Relaxed surfaces of Ba3Mg2In3 (Cmcm)

Miller indices refer to the conventional cell with roughly a = 5.2 Å, b = 12.5 Å, c = 16.9 Å. A slab's termination, or an adsorbate's site, needn't be the most stable one. Unless it was free, the lattice is the bulk crystal's, which may come from another functional.

A (010) slab (12 Ba, 12 In and 8 Mg atoms, net moment 3.7 μB), relaxed in r2SCAN:
32
Lattice="5.3307 0 0 0 17.3921 0 0 0 25.5616" pbc="T T F"
Ba 0 1.866 7.886
Ba 0 6.83 7.886
Ba 2.665 13.044 7.891
In 2.665 9.323 8.254
In 2.665 16.765 8.254
In 2.665 4.348 9.007
Mg 0 10.395 9.04
Mg 0 15.694 9.04
Mg 2.665 1.644 10.285
Mg 2.665 7.052 10.285
In 0 13.044 10.376
In 0 0.655 11.419
In 0 8.041 11.419
Ba 0 4.348 11.489
Ba 2.665 10.669 11.614
Ba 2.665 15.419 11.614
Ba 2.665 1.973 13.948
Ba 2.665 6.723 13.948
In 0 9.351 14.142
Ba 0 13.044 14.073
In 0 16.737 14.142
In 0 4.348 15.185
Mg 2.665 10.34 15.276
Mg 2.665 15.748 15.276
Mg 0 1.699 16.521
Mg 0 6.998 16.521
In 2.665 13.044 16.555
In 2.665 0.627 17.308
In 2.665 8.069 17.308
Ba 2.665 4.348 17.67
Ba 0 10.562 17.676
Ba 0 15.526 17.676

A (021) slab (12 Ba, 12 In and 8 Mg atoms, net moment 3.5 μB), relaxed in r2SCAN:
32
Lattice="5.3307 0 0 2.6654 18.4331 0 0 0 26.2134" pbc="T T F"
Ba 2.665 6.087 7.917
In 5.331 8.7 8.346
Mg 5.331 11.614 8.47
Ba 5.331 15.287 8.513
In 5.331 3.87 9.052
In 2.665 13.053 9.089
Ba 5.331 0.405 10.05
Mg 2.665 3.216 10.213
Mg 5.331 6.585 10.302
Ba 2.665 9.727 10.411
In 2.665 15.336 11.083
In 2.665 6.195 11.628
Ba 5.331 12.908 11.984
Mg 5.331 16.555 12.004
In 2.665 1.112 12.358
Ba 5.331 3.761 12.732
Ba 5.331 8.379 13.481
In 2.665 11.028 13.856
Mg 2.665 14.018 14.209
Ba 2.665 17.665 14.23
In 2.665 5.945 14.585
In 5.331 15.236 15.13
Ba 2.665 2.413 15.803
Mg 5.331 5.555 15.912
Mg 2.665 8.924 16.001
Ba 5.331 11.735 16.164
In 5.331 17.52 17.124
In 5.331 8.27 17.161
Mg 5.331 0.526 17.744
Ba 2.665 15.286 17.701
In 5.331 3.44 17.867
Ba 2.665 6.053 18.296

A (130) slab (24 Ba, 24 In and 16 Mg atoms, net moment 3 μB), relaxed in r2SCAN:
64
Lattice="10.0615 0 0 0 17.3921 0 0 0 28.0935" pbc="T T F"
Ba 4.573 13.044 7.377
In 1.118 13.044 7.937
Ba 8.671 10.491 8.435
Ba 8.671 15.597 8.435
In 5.238 9.9 8.678
In 5.238 16.188 8.678
Mg 2.301 10.632 9.028
Mg 2.301 15.456 9.028
Mg 9.384 1.633 9.818
Ba 2.955 1.744 9.813
Ba 2.955 6.952 9.813
Mg 9.384 7.063 9.818
In 6.578 0.762 10.239
Ba 6.835 4.348 10.158
In 6.578 7.934 10.239
In 0.397 4.348 10.395
In 6.984 13.044 10.577
In 0.735 9.357 11.27
In 0.735 16.732 11.27
Ba 0.507 13.044 11.477
Mg 7.899 10.167 11.925
Mg 7.899 15.921 11.925
Ba 4.377 10.691 11.982
Ba 4.377 15.397 11.982
Mg 5.237 1.595 12.71
Mg 5.237 7.101 12.71
Ba 8.804 1.859 13.221
Ba 8.804 6.838 13.221
Ba 2.396 4.348 13.428
In 2.401 0.68 13.455
In 2.401 8.016 13.455
In 6.069 4.348 13.694
In 2.933 13.044 14.399
In 6.601 9.376 14.638
In 6.601 16.712 14.638
Ba 6.606 13.044 14.665
Ba 0.198 10.555 14.872
Ba 0.198 15.534 14.872
Mg 3.765 10.291 15.383
Mg 3.765 15.797 15.383
Ba 4.625 1.995 16.111
Ba 4.625 6.701 16.111
Mg 1.103 1.471 16.168
Mg 1.103 7.225 16.168
Ba 8.495 4.348 16.616
In 8.267 0.661 16.824
In 8.267 8.036 16.824
In 2.019 4.348 17.516
In 8.605 13.044 17.699
In 2.424 9.458 17.855
Ba 2.167 13.044 17.935
In 2.424 16.63 17.855
Mg 9.68 10.329 18.276
Ba 6.047 10.44 18.28
Ba 6.047 15.648 18.28
Mg 9.68 15.759 18.276
Mg 6.701 1.936 19.066
Mg 6.701 6.76 19.066
In 3.765 1.204 19.416
In 3.765 7.492 19.416
Ba 0.331 1.795 19.659
Ba 0.331 6.901 19.659
In 7.884 4.348 20.157
Ba 4.43 4.348 20.716
